Relaxed crystal structures

LiSr2Ge3 (P6/mmm), relaxed in r2SCAN:
{"group": "P6/mmm", "cell": {"a": 8.666, "c": 4.605}, "sites": [["Sr", "1a", 0, 0, 0], ["Sr", "3f", 0.5, 0, 0], ["Li", "2d", "1/3", "2/3", 0.5], ["Ge", "6m", 0.1669, 0.3338, 0.5]]}

Li2NiGe3 (P63/mmc), relaxed in r2SCAN:
{"group": "P6_3/mmc", "cell": {"a": 5.269, "c": 7.658}, "sites": [["Li", "4f", "1/3", "2/3", 0.5587], ["Ni", "2a", 0, 0, 0], ["Ge", "6h", 0.1681, 0.3362, 0.25]]}

Li2MgGe3 (I41/amd), relaxed in r2SCAN:
{"group": "I4_1/amd", "origin": 1, "cell": {"a": 4.082, "c": 24.295}, "sites": [["Ge", "4a", 0, 0, 0], ["Mg", "4b", 0, 0, 0.5], ["Ge", "8e", 0, 0, 0.1675], ["Li", "8e", 0, 0, 0.3388]]}

Li2AlGe3 (P-4m2), relaxed in r2SCAN:
{"group": "P-4m2", "cell": {"a": 4.357, "c": 5.847}, "sites": [["Al", "1a", 0, 0, 0], ["Ge", "1c", 0.5, 0.5, 0.5], ["Ge", "2g", 0, 0.5, 0.2489], ["Li", "1b", 0.5, 0.5, 0], ["Li", "1d", 0, 0, 0.5]]}

Li2ZnGe3 (Pna21), relaxed in r2SCAN:
{"group": "Pna2_1", "cell": {"a": 7.19, "b": 8.331, "c": 6.767}, "sites": [["Zn", "4a", 0.0865, 0.1242, 0], ["Ge", "4a", 0.0782, 0.6276, 0.0048], ["Ge", "4a", 0.0878, 0.1237, 0.3854], ["Ge", "4a", 0.0803, 0.6243, 0.3906], ["Li", "4a", 0.7549, 0.1257, 0.1867], ["Li", "4a", 0.7426, 0.6238, 0.1997]]}

MgAl2Ge3 (I41/amd), relaxed in r2SCAN:
{"group": "I4_1/amd", "origin": 1, "cell": {"a": 3.94, "c": 27.486}, "sites": [["Ge", "4a", 0, 0, 0], ["Mg", "4b", 0, 0, 0.5], ["Ge", "8e", 0, 0, 0.1674], ["Al", "8e", 0, 0, 0.3353]]}

Li2ZnGe3 (Pmn21), relaxed in r2SCAN:
{"group": "Pmn2_1", "cell": {"a": 4.189, "b": 6.762, "c": 7.175}, "sites": [["Zn", "2a", 0, 0.8062, 0.083], ["Ge", "2a", 0, 0.1897, 0.0948], ["Ge", "2a", 0, 0.3033, 0.43], ["Ge", "2a", 0, 0.6879, 0.416], ["Li", "2a", 0, 0.0213, 0.7543], ["Li", "2a", 0, 0.5274, 0.7593]]}
